Relaxed surfaces of MnIr (P4/mmm)

Miller indices refer to the conventional cell with roughly a = 2.7 Å, c = 3.7 Å. A slab's termination, or an adsorbate's site, needn't be the most stable one. Unless it was free, the lattice is the bulk crystal's, which may come from another functional.

A (101) slab (10 Ir and 10 Mn atoms), relaxed in r2SCAN:
20
Lattice="5.2968 0 0 2.464 4.6888 0 0 0 23.0505" pbc="T T F"
Mn 3.878 2.343 7.112
Mn 7.758 4.687 7.112
Ir 6.524 2.341 7.235
Ir 5.107 4.686 7.235
Mn 1.389 0.839 9.343
Mn 5.269 3.183 9.343
Ir 4.041 0.841 9.368
Ir 2.625 3.186 9.368
Mn 2.833 1.711 11.525
Ir 5.481 1.711 11.525
Ir 4.065 4.056 11.525
Mn 6.713 4.056 11.525
Mn 0.397 0.24 13.707
Ir 3.041 0.237 13.682
Ir 1.624 2.582 13.682
Mn 4.277 2.584 13.707
Ir 4.439 1.082 15.816
Ir 3.022 3.426 15.816
Mn 1.788 1.08 15.938
Mn 5.668 3.424 15.938

A (201) slab (36 Ir and 36 Mn atoms), relaxed in r2SCAN:
72
Lattice="5.4781 0 0 0 15.454 0 0 0 25.8453" pbc="T T F"
Ir 1.37 0.251 7.318
Ir 4.109 0.251 7.318
Mn 0 13.541 7.762
Mn 2.739 13.541 7.762
Mn 0 5.717 7.885
Mn 2.739 5.717 7.885
Ir 1.37 3.556 8.494
Ir 4.109 3.556 8.494
Ir 1.37 11.39 8.504
Ir 4.109 11.39 8.504
Mn 0 9.158 9.016
Mn 2.739 9.158 9.016
Mn 0 1.432 9.12
Mn 2.739 1.432 9.12
Ir 1.37 7.01 9.681
Ir 4.109 7.01 9.681
Ir 1.37 14.727 9.775
Ir 4.109 14.727 9.775
Mn 0 4.794 10.343
Mn 2.739 4.794 10.343
Mn 0 12.562 10.371
Mn 2.739 12.562 10.371
Ir 1.37 2.618 11.043
Ir 4.109 2.618 11.043
Ir 1.37 10.393 11.005
Ir 4.109 10.393 11.005
Mn 0 8.209 11.62
Mn 2.739 8.209 11.62
Mn 0 0.449 11.678
Mn 2.739 0.449 11.678
Ir 1.37 6.022 12.269
Ir 4.109 6.022 12.269
Ir 1.37 13.739 12.305
Ir 4.109 13.739 12.305
Mn 0 3.843 12.923
Mn 2.739 3.843 12.923
Mn 0 11.57 12.923
Mn 2.739 11.57 12.923
Ir 1.37 9.402 13.541
Ir 4.109 9.402 13.541
Ir 1.37 1.664 13.577
Ir 4.109 1.664 13.577
Mn 0 7.238 14.167
Mn 2.739 7.238 14.167
Mn 0 14.931 14.226
Mn 2.739 14.931 14.226
Ir 1.37 5.069 14.803
Ir 4.109 5.069 14.803
Ir 1.37 12.747 14.841
Ir 4.109 12.747 14.841
Mn 0 2.893 15.502
Mn 2.739 2.893 15.502
Mn 0 10.579 15.474
Mn 2.739 10.579 15.474
Ir 1.37 8.413 16.071
Ir 4.109 8.413 16.071
Ir 1.37 0.677 16.164
Ir 4.109 0.677 16.164
Mn 0 6.255 16.726
Mn 2.739 6.255 16.726
Mn 0 13.982 16.829
Mn 2.739 13.982 16.829
Ir 1.37 11.751 17.342
Ir 4.109 11.751 17.342
Ir 1.37 4.13 17.351
Ir 4.109 4.13 17.351
Mn 0 1.97 17.96
Mn 2.739 1.97 17.96
Mn 0 9.6 18.084
Mn 2.739 9.6 18.084
Ir 1.37 7.435 18.527
Ir 4.109 7.435 18.527

A (100) slab (8 Ir and 8 Mn atoms), relaxed in r2SCAN with the first 8 atoms held:
16
Lattice="3.6126 0 0 0 5.4781 0 0 0 23.9067" pbc="T T F"
Ir 1.806 1.37 9.899
Ir 1.806 4.109 9.899
Mn 0 0 11.269
Mn 0 2.739 11.269
Ir 1.806 1.37 12.638
Ir 1.806 4.109 12.638
Mn 0 0 14.008
Mn 0 2.739 14.008
Ir 1.806 1.37 7.27
Ir 1.806 4.109 7.27
Mn 0 0 8.495
Mn 0 2.739 8.495
Ir 1.806 1.37 15.426
Ir 1.806 4.109 15.426
Mn 0 0 16.675
Mn 0 2.739 16.675

A (110) slab (6 Ir and 6 Mn atoms), relaxed in r2SCAN:
12
Lattice="3.6126 0 0 0 3.8736 0 0 0 24.004" pbc="T T F"
Mn 0 1.937 7.106
Ir 1.806 0 7.234
Mn 0 0 9.101
Ir 1.806 1.937 9.093
Ir 1.806 0 11.041
Mn 0 1.937 11.029
Mn 0 0 12.974
Ir 1.806 1.937 12.963
Ir 1.806 0 14.911
Mn 0 1.937 14.904
Ir 1.806 1.937 16.77
Mn 0 0 16.898
